Relaxed crystal structures

Lu2MnGa6 (Fm-3m), relaxed in PBE:
{"group": "Fm-3m", "cell": {"a": 8.669}, "sites": [["Mn", "4a", 0, 0, 0], ["Lu", "8c", 0.25, 0.25, 0.25], ["Ga", "24e", 0.2801, 0, 0]]}
